Relaxed surfaces of V9O17 (P-1)

Miller indices refer to the conventional cell with roughly a = 5.6 Å, b = 7.1 Å, c = 14.7 Å, alpha = 96.3°, beta = 90.5°, gamma = 108.2°. A slab's termination, or an adsorbate's site, needn't be the most stable one. Unless it was free, the lattice is the bulk crystal's, which may come from another functional.

A (10-4) slab with NH3 added as an adsorbate (H3NO102V54, net moment 68 μB), relaxed in r2SCAN+U with the first 48 atoms held:
160
Lattice="6.9458 0 0 -0.9567 24.9627 0 0 0 23.8957" pbc="T T F"
O 5.307 3.987 5.952
O 6.576 6.715 6.069
O 4.069 1.241 6.191
O 1.893 23.525 6.363
O -0.036 11.034 6.482
O 0.662 20.86 6.642
O 3.169 9.965 6.822
O 5.302 15.57 6.791
O -0.47 18.101 6.787
V 5.848 5.234 6.923
O 4.535 12.717 6.93
O 4.095 6.218 7.022
O 5.423 8.782 7.04
O 1.905 7.238 7.084
V 5.068 10.764 7.065
O 2.889 3.51 7.193
O 0.728 4.517 7.168
V 3.532 0.139 7.281
O 6.463 1.823 7.329
V 1.465 10.698 7.321
O 1.684 0.818 7.438
V 4.733 2.795 7.374
V 0.039 7.76 7.394
V 3.658 8.062 7.356
V 2.412 5.38 7.508
V 1.335 22.436 7.486
O -0.501 23.112 7.63
O 4.265 24.115 7.574
V 1.208 2.695 7.685
V 5.695 16.923 7.722
V 0.092 19.704 7.713
O 5.198 20.443 7.724
O 2.827 15.084 7.771
O 4.078 17.81 7.799
O 3.01 21.448 7.796
V 6.93 0.013 7.905
V 4.573 14.104 7.854
O 1.828 18.778 7.915
V 1.198 14.051 8.058
V 4.74 22.299 8.096
O 0.831 9.308 8.234
O 1.835 12.264 8.198
V 2.285 16.946 8.175
V 3.542 19.643 8.229
O 5.257 4.039 8.417
O 0.44 16.05 8.353
O 6.501 6.721 8.582
O 6.336 13.645 8.664
O 4.086 1.446 8.722
O 5.055 10.871 8.896
O 1.829 23.672 8.933
O 3.705 8.152 9.069
O 2.456 5.477 9.247
O 0.493 20.871 9.247
O -0.697 18.322 9.311
O 1.235 2.812 9.395
O 4.931 15.648 9.378
O 6.931 0.122 9.629
O 3.881 13.26 9.704
O 4.767 22.33 9.81
O 1.584 14.224 10.001
O 2.67 16.854 10.001
O 3.613 19.635 9.958
V 5.676 12.317 10.056
V -0.221 15.186 10.061
V 4.393 9.635 10.216
O 2.605 10.418 10.205
O 0.41 11.45 10.264
V 3.342 15.062 10.324
O 6.097 8.762 10.447
V 2.132 12.272 10.353
V 4.104 1.546 10.488
V 3.094 6.895 10.468
O 1.35 7.718 10.491
O 4.825 6.063 10.646
O 3.638 3.427 10.711
V 1.857 4.198 10.7
O 0.09 5.041 10.655
V 0.888 9.587 10.655
V 1.858 23.836 10.674
O 2.366 0.745 10.833
O 5.823 2.396 10.751
V 6.561 6.907 10.829
V 0.629 1.577 10.881
O 3.604 24.666 10.877
V -0.6 18.35 10.987
V 0.61 21.142 10.959
O 2.333 21.95 11.019
V 5.347 4.229 11.071
O 0.132 22.986 11.091
V 5.308 23.797 11.088
V 2.972 18.236 11.246
O 0.08 16.556 11.315
O 1.162 19.174 11.307
V 4.012 21.114 11.253
O 6.082 13.787 11.351
O 4.92 11.112 11.497
O 5.804 20.14 11.613
O 3.713 8.365 11.693
O 2.462 5.654 11.949
O 4.754 17.746 11.941
O 3.427 15.066 12.005
O 1.245 2.978 12.071
O 2.222 12.516 12.077
O 0.004 0.286 12.284
O 0.911 9.756 12.387
O 4.636 22.542 12.418
O 6.605 7.049 12.619
O 3.361 19.768 12.646
O 4.198 1.736 12.793
O 5.418 4.332 12.836
O 1.909 24.004 12.945
O 2.309 17.365 12.959
V 6.147 13.81 13.08
V 0.46 16.487 13.139
O 0.9 21.119 13.089
V 4.957 11.166 13.21
V 1.552 19.356 13.248
V 3.7 8.527 13.402
O 0.918 14.658 13.401
O -0.267 12.008 13.512
O 5.616 15.625 13.52
O -0.081 18.334 13.549
V 5.122 19.318 13.457
V 2.557 5.817 13.643
O 4.494 13.007 13.591
V 2.656 13.75 13.602
V 3.996 16.519 13.59
O 5.422 9.35 13.734
O 3.248 10.362 13.678
V 1.412 11.047 13.803
V 3.626 0.567 13.864
V 1.374 2.943 13.923
O 2.027 7.697 13.915
V 0.05 0.324 13.997
V 5.858 5.859 14.028
O 4.178 6.704 14.023
V 0.183 8.393 14.024
V 1.27 22.687 13.952
O 3.018 4.017 14.19
O 1.828 1.034 14.307
V 4.613 22.636 14.253
O 6.609 2.214 14.397
V 4.781 3.034 14.365
O 0.837 5.073 14.427
O 5.152 20.69 14.397
O 4.278 24.601 14.356
O 3.217 15.333 14.53
O 4.388 17.857 14.531
O -0.422 23.396 14.485
O 2.084 12.595 14.679
O 2.756 22.365 14.822
O 0.859 9.961 14.938
O 6.592 7.347 15.199
O 4.094 1.83 15.296
O 5.344 4.517 15.469
N 1.046 5.039 15.868
H 6.151 4.366 15.994
H 2.016 4.739 15.99
H 0.951 6.014 16.16
